Relaxed surfaces of Ni2AgNaV2O8 (P21/m)

Miller indices refer to the conventional cell with roughly a = 9.2 Å, b = 6.5 Å, c = 5.2 Å, beta = 90.2°. A slab's termination, or an adsorbate's site, needn't be the most stable one. Unless it was free, the lattice is the bulk crystal's, which may come from another functional.

A (20-1) slab (6 Ag, 6 Na, 12 Ni, 48 O and 12 V atoms), relaxed in r2SCAN+rVV10 with the first 40 atoms held:
84
Lattice="6.5864 0 0 0 13.8281 0 0 0 25.2555" pbc="T T F"
V 4.94 0.928 10.464
O 3.627 1.966 10.551
O 6.252 1.966 10.551
O 0.327 12.261 10.745
O 2.966 12.261 10.745
Ni 0 3.88 10.889
Ni 3.293 3.88 10.889
O 3.62 9.327 11.032
O 6.26 9.327 11.032
O 0.334 5.793 11.226
O 2.959 5.793 11.226
V 1.647 6.832 11.313
Na 4.94 6.696 11.563
O 4.94 13.753 11.937
O 1.647 3.311 12.018
V 4.94 9.624 12.05
Ag 1.647 9.89 11.962
O 4.94 4.015 12.372
O 1.647 0.408 12.523
Ni 0 12.734 12.628
Ni 3.293 12.734 12.628
O 4.94 11.232 12.733
O 1.647 7.625 12.884
V 1.647 2.016 13.206
O 4.94 8.329 13.237
Ag 4.94 1.749 13.294
O 1.647 11.715 13.318
Na 1.647 4.944 13.693
V 4.94 4.807 13.943
O 3.627 5.846 14.029
O 6.252 5.846 14.029
O 0.327 2.313 14.223
O 2.966 2.313 14.223
Ni 0 7.76 14.367
Ni 3.293 7.76 14.367
O 3.62 13.207 14.511
O 6.26 13.207 14.511
O 0.334 9.673 14.705
O 2.959 9.673 14.705
V 1.647 10.712 14.792
O 0.936 3.288 6.951
O 5.761 5.621 7.373
O 3.012 5.149 7.603
O 3.342 2.224 7.678
Ni 3.24 0.383 7.944
Na 5.587 2.8 7.943
V 2.222 3.547 7.892
Ag 0.918 6.44 8.295
V 4.524 5.656 8.473
O 5.024 9.751 8.508
O 1.78 13.304 8.548
O 4.867 0.131 8.881
Ag 4.976 11.791 8.908
O 1.736 10.359 9.055
O 4.379 7.177 9.17
Ni 3.403 8.918 9.183
Ni 0.098 9.242 9.172
O 1.656 3.669 9.518
O 4.896 4.408 9.66
V 1.667 11.989 9.736
O 1.65 7.841 9.805
Na 1.625 1.076 10.294
Na 4.918 10.564 14.962
O 4.943 3.799 15.451
V 4.96 13.479 15.519
O 1.601 7.231 15.596
O 4.949 7.972 15.738
Ni 3.392 2.398 16.084
Ni 0.11 2.721 16.072
O 1.085 4.462 16.086
O 5.03 1.281 16.201
Ag 1.682 13.676 16.348
O 1.573 11.509 16.374
O 1.731 1.889 16.748
O 5.073 12.164 16.707
V 1.23 5.984 16.782
Ag 4.21 5.198 16.96
Na 2.293 8.836 17.313
Ni 6.534 11.257 17.311
V 5.514 8.094 17.364
O 0.049 9.416 17.579
O 6.304 6.491 17.653
O 2.467 6.02 17.881
O 4.229 8.352 18.306

A (20-1) slab with CO added as an adsorbate (6 Ag, 1 C, 6 Na, 12 Ni, 49 O and 12 V atoms), relaxed in r2SCAN+rVV10 with the first 57 atoms held:
86
Lattice="6.5864 0 0 0 13.8281 0 0 0 25.2555" pbc="T T F"
O 0.936 3.288 5.701
O 5.761 5.621 6.123
O 3.342 2.224 6.428
O 3.012 5.149 6.353
V 2.222 3.547 6.642
Ni 3.24 0.383 6.694
Na 5.587 2.8 6.693
Ag 0.918 6.44 7.045
V 4.524 5.656 7.223
O 5.024 9.751 7.258
O 1.78 13.304 7.298
O 4.867 0.131 7.631
Ag 4.976 11.791 7.658
O 1.736 10.359 7.805
O 4.379 7.177 7.92
Ni 3.403 8.918 7.933
Ni 0.098 9.242 7.922
O 1.656 3.669 8.268
O 4.896 4.408 8.41
V 1.667 11.989 8.486
O 1.65 7.841 8.555
Na 1.625 1.076 9.044
V 4.94 0.928 9.214
O 3.627 1.966 9.301
O 6.252 1.966 9.301
O 0.327 12.261 9.495
O 2.966 12.261 9.495
Ni 0 3.88 9.639
Ni 3.293 3.88 9.639
O 3.62 9.327 9.782
O 6.26 9.327 9.782
O 0.334 5.793 9.976
O 2.959 5.793 9.976
V 1.647 6.832 10.063
Na 4.94 6.696 10.313
Ag 1.647 9.89 10.712
O 4.94 13.753 10.687
O 1.647 3.311 10.768
V 4.94 9.624 10.8
O 4.94 4.015 11.122
O 1.647 0.408 11.273
Ni 0 12.734 11.378
Ni 3.293 12.734 11.378
O 4.94 11.232 11.483
O 1.647 7.625 11.634
Ag 4.94 1.749 12.044
V 1.647 2.016 11.956
O 4.94 8.329 11.987
O 1.647 11.715 12.068
Na 1.647 4.944 12.443
V 4.94 4.807 12.693
O 3.627 5.846 12.779
O 6.252 5.846 12.779
O 0.327 2.313 12.973
O 2.966 2.313 12.973
Ni 0 7.76 13.117
Ni 3.293 7.76 13.117
O 0.294 9.694 13.335
O 3.646 13.201 13.322
O 6.316 13.276 13.252
V 1.607 10.705 13.501
O 2.924 9.644 13.588
Na 4.895 10.562 13.753
O 4.939 3.799 14.203
O 1.594 7.232 14.344
V 5.011 13.492 14.282
O 4.969 7.96 14.482
Ni 3.419 2.407 14.833
Ni 0.117 2.729 14.826
O 1.059 4.481 14.87
O 5.064 1.291 14.992
O 1.523 11.531 15.046
Ag 1.691 13.701 15.031
O 5.108 12.167 15.432
O 1.752 1.9 15.496
V 1.235 6.007 15.554
Ag 4.249 5.244 15.7
Na 2.317 8.911 15.96
V 5.529 8.145 16.102
O 0.041 9.495 16.252
Ni 0.029 11.386 16.274
O 6.33 6.555 16.439
O 2.494 6.036 16.627
O 4.236 8.427 17.03
C 0.418 12.912 17.328
O 0.455 13.744 18.096

A (20-1) slab with CO added as an adsorbate (6 Ag, 1 C, 6 Na, 12 Ni, 49 O and 12 V atoms), relaxed in r2SCAN+rVV10 with the first 57 atoms held:
86
Lattice="6.5864 0 0 0 13.8281 0 0 0 25.2555" pbc="T T F"
O 0.936 3.288 5.701
O 5.761 5.621 6.123
O 3.342 2.224 6.428
O 3.012 5.149 6.353
V 2.222 3.547 6.642
Ni 3.24 0.383 6.694
Na 5.587 2.8 6.693
Ag 0.918 6.44 7.045
V 4.524 5.656 7.223
O 5.024 9.751 7.258
O 1.78 13.304 7.298
O 4.867 0.131 7.631
Ag 4.976 11.791 7.658
O 1.736 10.359 7.805
O 4.379 7.177 7.92
Ni 3.403 8.918 7.933
Ni 0.098 9.242 7.922
O 1.656 3.669 8.268
O 4.896 4.408 8.41
V 1.667 11.989 8.486
O 1.65 7.841 8.555
Na 1.625 1.076 9.044
V 4.94 0.928 9.214
O 3.627 1.966 9.301
O 6.252 1.966 9.301
O 0.327 12.261 9.495
O 2.966 12.261 9.495
Ni 0 3.88 9.639
Ni 3.293 3.88 9.639
O 3.62 9.327 9.782
O 6.26 9.327 9.782
O 0.334 5.793 9.976
O 2.959 5.793 9.976
V 1.647 6.832 10.063
Na 4.94 6.696 10.313
Ag 1.647 9.89 10.712
O 4.94 13.753 10.687
O 1.647 3.311 10.768
V 4.94 9.624 10.8
O 4.94 4.015 11.122
O 1.647 0.408 11.273
Ni 0 12.734 11.378
Ni 3.293 12.734 11.378
O 4.94 11.232 11.483
O 1.647 7.625 11.634
Ag 4.94 1.749 12.044
V 1.647 2.016 11.956
O 4.94 8.329 11.987
O 1.647 11.715 12.068
Na 1.647 4.944 12.443
V 4.94 4.807 12.693
O 3.627 5.846 12.779
O 6.252 5.846 12.779
O 0.327 2.313 12.973
O 2.966 2.313 12.973
Ni 0 7.76 13.117
Ni 3.293 7.76 13.117
O 0.286 9.702 13.348
O 3.643 13.148 13.332
O 6.299 13.248 13.254
V 1.606 10.708 13.504
O 2.919 9.644 13.587
Na 4.871 10.601 13.716
O 4.957 3.821 14.186
O 1.594 7.223 14.34
V 5 13.488 14.284
O 4.977 7.961 14.493
Ni 0.06 2.728 14.802
O 1.136 4.445 14.84
O 5.013 1.3 14.925
Ni 3.364 2.502 14.898
Ag 1.667 13.666 15.041
O 1.519 11.513 15.074
O 1.628 1.856 15.458
V 1.249 5.976 15.527
O 5.122 12.197 15.495
Ag 4.338 5.231 15.813
Na 2.361 8.857 15.978
V 5.551 8.085 16.112
Ni 6.536 11.223 16.079
O 0.109 9.388 16.309
O 6.317 6.466 16.413
O 2.489 6.032 16.614
C 3.47 2.954 16.752
O 4.27 8.372 17.053
O 3.306 2.923 17.873

A (20-1) slab with CO added as an adsorbate (6 Ag, 1 C, 6 Na, 12 Ni, 49 O and 12 V atoms, net moment 2 μB), relaxed in r2SCAN+rVV10 with the first 57 atoms held:
86
Lattice="6.5864 0 0 0 13.8281 0 0 0 25.2555" pbc="T T F"
O 0.936 3.288 5.701
O 5.761 5.621 6.123
O 3.342 2.224 6.428
O 3.012 5.149 6.353
V 2.222 3.547 6.642
Ni 3.24 0.383 6.694
Na 5.587 2.8 6.693
Ag 0.918 6.44 7.045
V 4.524 5.656 7.223
O 5.024 9.751 7.258
O 1.78 13.304 7.298
O 4.867 0.131 7.631
Ag 4.976 11.791 7.658
O 1.736 10.359 7.805
O 4.379 7.177 7.92
Ni 3.403 8.918 7.933
Ni 0.098 9.242 7.922
O 1.656 3.669 8.268
O 4.896 4.408 8.41
V 1.667 11.989 8.486
O 1.65 7.841 8.555
Na 1.625 1.076 9.044
V 4.94 0.928 9.214
O 3.627 1.966 9.301
O 6.252 1.966 9.301
O 0.327 12.261 9.495
O 2.966 12.261 9.495
Ni 0 3.88 9.639
Ni 3.293 3.88 9.639
O 3.62 9.327 9.782
O 6.26 9.327 9.782
O 0.334 5.793 9.976
O 2.959 5.793 9.976
V 1.647 6.832 10.063
Na 4.94 6.696 10.313
Ag 1.647 9.89 10.712
O 4.94 13.753 10.687
O 1.647 3.311 10.768
V 4.94 9.624 10.8
O 4.94 4.015 11.122
O 1.647 0.408 11.273
Ni 0 12.734 11.378
Ni 3.293 12.734 11.378
O 4.94 11.232 11.483
O 1.647 7.625 11.634
Ag 4.94 1.749 12.044
V 1.647 2.016 11.956
O 4.94 8.329 11.987
O 1.647 11.715 12.068
Na 1.647 4.944 12.443
V 4.94 4.807 12.693
O 3.627 5.846 12.779
O 6.252 5.846 12.779
O 0.327 2.313 12.973
O 2.966 2.313 12.973
Ni 0 7.76 13.117
Ni 3.293 7.76 13.117
O 0.265 9.7 13.349
O 6.41 13.192 13.266
O 3.74 13.267 13.341
V 1.587 10.7 13.516
O 2.9 9.635 13.582
Na 4.851 10.594 13.729
O 4.884 3.785 14.201
O 1.549 7.215 14.343
V 5.143 13.484 14.338
Ag 1.811 13.802 14.444
O 4.94 7.963 14.475
Ni 3.308 2.839 14.756
Ni 6.535 2.784 14.805
O 0.976 4.45 14.845
O 5.397 1.188 15.043
O 1.512 11.493 15.078
V 1.141 5.981 15.532
O 5.174 12.157 15.503
O 1.842 2.037 15.624
Na 2.301 8.825 15.979
Ag 4.247 5.047 16.082
V 5.475 8.056 16.108
Ni 6.555 11.149 16.102
O 0.074 9.321 16.329
C 2.711 2.694 16.44
O 6.191 6.425 16.413
O 2.36 6.015 16.627
O 4.193 8.366 17.037
O 2.748 2.857 17.616

A (20-1) slab (6 Ag, 6 Na, 12 Ni, 48 O and 12 V atoms), relaxed in r2SCAN+rVV10 with the first 57 atoms held:
84
Lattice="6.5864 0 0 0 13.8281 0 0 0 25.2555" pbc="T T F"
O 0.936 3.288 5.701
O 5.761 5.621 6.123
O 3.342 2.224 6.428
O 3.012 5.149 6.353
V 2.222 3.547 6.642
Ni 3.24 0.383 6.694
Na 5.587 2.8 6.693
Ag 0.918 6.44 7.045
V 4.524 5.656 7.223
O 5.024 9.751 7.258
O 1.78 13.304 7.298
O 4.867 0.131 7.631
Ag 4.976 11.791 7.658
O 1.736 10.359 7.805
O 4.379 7.177 7.92
Ni 3.403 8.918 7.933
Ni 0.098 9.242 7.922
O 1.656 3.669 8.268
O 4.896 4.408 8.41
V 1.667 11.989 8.486
O 1.65 7.841 8.555
Na 1.625 1.076 9.044
V 4.94 0.928 9.214
O 3.627 1.966 9.301
O 6.252 1.966 9.301
O 0.327 12.261 9.495
O 2.966 12.261 9.495
Ni 0 3.88 9.639
Ni 3.293 3.88 9.639
O 3.62 9.327 9.782
O 6.26 9.327 9.782
O 0.334 5.793 9.976
O 2.959 5.793 9.976
V 1.647 6.832 10.063
Na 4.94 6.696 10.313
Ag 1.647 9.89 10.712
O 4.94 13.753 10.687
O 1.647 3.311 10.768
V 4.94 9.624 10.8
O 4.94 4.015 11.122
O 1.647 0.408 11.273
Ni 0 12.734 11.378
Ni 3.293 12.734 11.378
O 4.94 11.232 11.483
O 1.647 7.625 11.634
Ag 4.94 1.749 12.044
V 1.647 2.016 11.956
O 4.94 8.329 11.987
O 1.647 11.715 12.068
Na 1.647 4.944 12.443
V 4.94 4.807 12.693
O 3.627 5.846 12.779
O 6.252 5.846 12.779
O 0.327 2.313 12.973
O 2.966 2.313 12.973
Ni 0 7.76 13.117
Ni 3.293 7.76 13.117
O 0.283 9.706 13.349
O 3.662 13.174 13.332
O 6.313 13.258 13.257
V 1.6 10.715 13.51
O 2.912 9.648 13.596
Na 4.867 10.6 13.718
O 4.946 3.801 14.198
O 1.592 7.227 14.339
V 5.019 13.496 14.293
O 4.972 7.962 14.487
Ni 3.408 2.402 14.835
Ni 0.121 2.727 14.824
O 1.092 4.466 14.827
O 5.059 1.301 14.965
O 1.508 11.543 15.067
Ag 1.688 13.706 15.067
O 1.748 1.913 15.503
V 1.238 5.982 15.531
O 5.131 12.196 15.489
Ag 4.231 5.192 15.724
Na 2.359 8.845 15.987
V 5.546 8.082 16.109
Ni 6.536 11.213 16.082
O 0.114 9.383 16.305
O 6.31 6.471 16.41
O 2.483 6.024 16.622
O 4.27 8.377 17.051

A (20-1) slab (6 Ag, 6 Na, 12 Ni, 48 O and 12 V atoms), relaxed in HSE06+D4 with the first 57 atoms held:
84
Lattice="6.5864 0 0 0 13.8281 0 0 0 25.2555" pbc="T T F"
O 0.936 3.288 5.701
O 5.761 5.621 6.123
O 3.342 2.224 6.428
O 3.012 5.149 6.353
V 2.222 3.547 6.642
Ni 3.24 0.383 6.694
Na 5.587 2.8 6.693
Ag 0.918 6.44 7.045
V 4.524 5.656 7.223
O 5.024 9.751 7.258
O 1.78 13.304 7.298
O 4.867 0.131 7.631
Ag 4.976 11.791 7.658
O 1.736 10.359 7.805
O 4.379 7.177 7.92
Ni 3.403 8.918 7.933
Ni 0.098 9.242 7.922
O 1.656 3.669 8.268
O 4.896 4.408 8.41
V 1.667 11.989 8.486
O 1.65 7.841 8.555
Na 1.625 1.076 9.044
V 4.94 0.928 9.214
O 3.627 1.966 9.301
O 6.252 1.966 9.301
O 0.327 12.261 9.495
O 2.966 12.261 9.495
Ni 0 3.88 9.639
Ni 3.293 3.88 9.639
O 3.62 9.327 9.782
O 6.26 9.327 9.782
O 0.334 5.793 9.976
O 2.959 5.793 9.976
V 1.647 6.832 10.063
Na 4.94 6.696 10.313
Ag 1.647 9.89 10.712
O 4.94 13.753 10.687
O 1.647 3.311 10.768
V 4.94 9.624 10.8
O 4.94 4.015 11.122
O 1.647 0.408 11.273
Ni 0 12.734 11.378
Ni 3.293 12.734 11.378
O 4.94 11.232 11.483
O 1.647 7.625 11.634
Ag 4.94 1.749 12.044
V 1.647 2.016 11.956
O 4.94 8.329 11.987
O 1.647 11.715 12.068
Na 1.647 4.944 12.443
V 4.94 4.807 12.693
O 3.627 5.846 12.779
O 6.252 5.846 12.779
O 0.327 2.313 12.973
O 2.966 2.313 12.973
Ni 0 7.76 13.117
Ni 3.293 7.76 13.117
O 6.303 13.265 13.278
O 0.299 9.738 13.362
O 3.687 13.18 13.358
V 1.605 10.729 13.505
O 2.903 9.676 13.58
Na 4.867 10.597 13.722
O 4.931 3.822 14.176
V 5.028 13.488 14.304
O 1.595 7.228 14.374
O 4.994 7.996 14.532
Ni 3.414 2.386 14.846
Ni 0.145 2.71 14.845
O 1.088 4.499 14.853
O 5.059 1.275 14.981
O 1.521 11.538 15.056
Ag 1.719 13.696 15.17
O 5.134 12.193 15.486
O 1.759 1.91 15.552
V 1.245 5.994 15.551
Ag 4.302 5.198 15.792
Na 2.354 8.859 16.042
V 5.554 8.1 16.136
Ni 6.554 11.222 16.092
O 6.329 6.503 16.43
O 0.108 9.387 16.352
O 2.479 6.006 16.622
O 4.283 8.377 17.067

A (20-1) slab with CO added as an adsorbate (6 Ag, 1 C, 6 Na, 12 Ni, 49 O and 12 V atoms), relaxed in HSE06+D4 with the first 57 atoms held:
86
Lattice="6.5864 0 0 0 13.8281 0 0 0 25.2555" pbc="T T F"
O 0.936 3.288 5.701
O 5.761 5.621 6.123
O 3.342 2.224 6.428
O 3.012 5.149 6.353
V 2.222 3.547 6.642
Ni 3.24 0.383 6.694
Na 5.587 2.8 6.693
Ag 0.918 6.44 7.045
V 4.524 5.656 7.223
O 5.024 9.751 7.258
O 1.78 13.304 7.298
O 4.867 0.131 7.631
Ag 4.976 11.791 7.658
O 1.736 10.359 7.805
O 4.379 7.177 7.92
Ni 3.403 8.918 7.933
Ni 0.098 9.242 7.922
O 1.656 3.669 8.268
O 4.896 4.408 8.41
V 1.667 11.989 8.486
O 1.65 7.841 8.555
Na 1.625 1.076 9.044
V 4.94 0.928 9.214
O 3.627 1.966 9.301
O 6.252 1.966 9.301
O 0.327 12.261 9.495
O 2.966 12.261 9.495
Ni 0 3.88 9.639
Ni 3.293 3.88 9.639
O 3.62 9.327 9.782
O 6.26 9.327 9.782
O 0.334 5.793 9.976
O 2.959 5.793 9.976
V 1.647 6.832 10.063
Na 4.94 6.696 10.313
Ag 1.647 9.89 10.712
O 4.94 13.753 10.687
O 1.647 3.311 10.768
V 4.94 9.624 10.8
O 4.94 4.015 11.122
O 1.647 0.408 11.273
Ni 0 12.734 11.378
Ni 3.293 12.734 11.378
O 4.94 11.232 11.483
O 1.647 7.625 11.634
Ag 4.94 1.749 12.044
V 1.647 2.016 11.956
O 4.94 8.329 11.987
O 1.647 11.715 12.068
Na 1.647 4.944 12.443
V 4.94 4.807 12.693
O 3.627 5.846 12.779
O 6.252 5.846 12.779
O 0.327 2.313 12.973
O 2.966 2.313 12.973
Ni 0 7.76 13.117
Ni 3.293 7.76 13.117
O 6.287 13.259 13.276
O 0.305 9.735 13.362
O 3.669 13.162 13.358
V 1.611 10.727 13.504
O 2.916 9.683 13.581
Na 4.88 10.633 13.717
O 4.934 3.838 14.171
V 5.009 13.492 14.298
O 1.589 7.23 14.392
O 5.022 7.993 14.554
Ni 0.074 2.71 14.829
Ni 3.38 2.493 14.89
O 1.105 4.49 14.875
O 5.021 1.28 14.951
O 1.525 11.522 15.062
Ag 1.694 13.676 15.148
O 1.657 1.874 15.526
O 5.124 12.21 15.499
V 1.258 5.992 15.564
Ag 4.399 5.273 15.829
Na 2.346 8.897 16.088
Ni 6.55 11.247 16.097
V 5.569 8.114 16.158
O 0.108 9.413 16.381
O 6.354 6.516 16.464
O 2.498 6.001 16.624
C 3.388 2.874 16.874
O 4.289 8.383 17.08
O 3.174 2.833 17.976

A (20-1) slab with CO added as an adsorbate (6 Ag, 1 C, 6 Na, 12 Ni, 49 O and 12 V atoms, net moment 2 μB), relaxed in HSE06+D4 with the first 57 atoms held:
86
Lattice="6.5864 0 0 0 13.8281 0 0 0 25.2555" pbc="T T F"
O 0.936 3.288 5.701
O 5.761 5.621 6.123
O 3.342 2.224 6.428
O 3.012 5.149 6.353
V 2.222 3.547 6.642
Ni 3.24 0.383 6.694
Na 5.587 2.8 6.693
Ag 0.918 6.44 7.045
V 4.524 5.656 7.223
O 5.024 9.751 7.258
O 1.78 13.304 7.298
O 4.867 0.131 7.631
Ag 4.976 11.791 7.658
O 1.736 10.359 7.805
O 4.379 7.177 7.92
Ni 3.403 8.918 7.933
Ni 0.098 9.242 7.922
O 1.656 3.669 8.268
O 4.896 4.408 8.41
V 1.667 11.989 8.486
O 1.65 7.841 8.555
Na 1.625 1.076 9.044
V 4.94 0.928 9.214
O 3.627 1.966 9.301
O 6.252 1.966 9.301
O 0.327 12.261 9.495
O 2.966 12.261 9.495
Ni 0 3.88 9.639
Ni 3.293 3.88 9.639
O 3.62 9.327 9.782
O 6.26 9.327 9.782
O 0.334 5.793 9.976
O 2.959 5.793 9.976
V 1.647 6.832 10.063
Na 4.94 6.696 10.313
Ag 1.647 9.89 10.712
O 4.94 13.753 10.687
O 1.647 3.311 10.768
V 4.94 9.624 10.8
O 4.94 4.015 11.122
O 1.647 0.408 11.273
Ni 0 12.734 11.378
Ni 3.293 12.734 11.378
O 4.94 11.232 11.483
O 1.647 7.625 11.634
Ag 4.94 1.749 12.044
V 1.647 2.016 11.956
O 4.94 8.329 11.987
O 1.647 11.715 12.068
Na 1.647 4.944 12.443
V 4.94 4.807 12.693
O 3.627 5.846 12.779
O 6.252 5.846 12.779
O 0.327 2.313 12.973
O 2.966 2.313 12.973
Ni 0 7.76 13.117
Ni 3.293 7.76 13.117
O 6.412 13.207 13.286
O 0.274 9.729 13.357
O 3.765 13.281 13.369
V 1.589 10.707 13.505
O 2.888 9.656 13.553
Na 4.844 10.592 13.737
O 4.874 3.806 14.172
V 5.157 13.48 14.345
O 1.532 7.214 14.38
O 4.937 7.996 14.517
Ag 1.847 13.798 14.533
Ni 6.529 2.786 14.815
Ni 3.303 2.857 14.762
O 0.954 4.48 14.868
O 5.401 1.163 15.055
O 1.536 11.482 15.058
O 5.185 12.159 15.491
O 1.863 2.062 15.637
V 1.127 5.99 15.552
Na 2.283 8.82 16.03
V 5.464 8.072 16.13
Ni 6.583 11.166 16.111
Ag 4.275 4.966 16.264
O 6.187 6.451 16.424
O 0.052 9.327 16.363
C 2.716 2.698 16.473
O 2.332 6.01 16.629
O 4.194 8.369 17.054
O 2.716 2.801 17.655
